Relaxed point defects in ZnGeN2 (Pna21)

Each is one defect in a periodic cell, named by the atoms that it adds and removes. Nearby atoms may have rearranged, and its site needn't be the most stable one. Unless it was free, the lattice is the bulk crystal's, which may come from another functional.

One interstitial Zn atom (Ge16N32Zn17), relaxed in r2SCAN:
65
Lattice="-5.4466 -6.4249 5.1876 5.4466 -6.4249 5.1876 -5.4466 6.4249 5.1876" pbc="T T T"
Zn -0.424 -0.772 2.563
N -0.302 -3.961 4.344
N -3.455 -2.204 4.341
N -0.465 -0.823 4.548
N -3.032 0.676 4.484
Zn -2.359 -3.927 4.579
Ge -5.093 -2.387 5.121
Ge 0.377 -2.402 5.145
Zn -4.997 -5.596 5.172
Zn 0.444 -5.599 5.198
Zn 3.143 -4.002 5.209
Ge -2.264 -0.926 5.158
Zn -4.915 0.714 5.206
Zn -2.273 2.396 5.181
Ge -4.977 4.056 5.21
Zn -1.755 -2.834 6.445
N 3.143 -7.128 7.034
N -5.132 -2.476 7.006
N -2.37 -7.104 7.052
N 0.376 -2.553 7.093
N -2.395 -0.67 7.098
N -5.06 3.961 7.054
N 0.57 -5.588 7.237
N -4.9 -5.49 7.183
N 3.24 -4.118 7.225
N -4.92 0.862 7.195
N -2.231 2.352 7.208
Zn 2.207 -8.801 7.58
Ge -5.836 2.401 7.681
Zn -3.177 -8.81 7.791
Zn -0.483 -7.235 7.795
Ge 2.349 -5.656 7.815
Ge -3.169 -5.632 7.848
N -2.147 -4.118 7.753
Ge -5.877 -4.009 7.759
Zn -5.948 -0.776 7.766
Zn -0.459 -0.785 7.788
Ge -3.165 0.855 7.811
Ge -0.286 -4.13 7.97
Zn -3.431 -2.225 7.961
N -0.424 -10.361 9.644
N -5.824 -3.893 9.618
N -8.579 0.711 9.59
N -3.152 -5.739 9.713
N -3.106 0.742 9.675
N -3.273 -8.763 9.816
N -0.598 -7.293 9.806
N -0.25 -3.954 9.795
N -8.661 -2.293 9.821
N -0.516 -0.891 9.798
N -5.988 -0.849 9.797
N -3.287 -2.277 9.903
Zn -2.253 -4.02 10.284
Ge -2.355 -7.248 10.389
Zn -5.035 -5.585 10.366
Ge -5.091 -2.377 10.381
Ge -7.754 -0.761 10.374
Ge -2.287 -0.765 10.373
N -2.388 -7.17 12.248
N -5.168 -2.497 12.216
N -4.964 -5.521 12.387
N -2.208 -4.114 12.382
Ge -3.184 -5.643 12.903
Zn -3.163 -8.857 12.993
Ge -5.911 -4.015 12.969
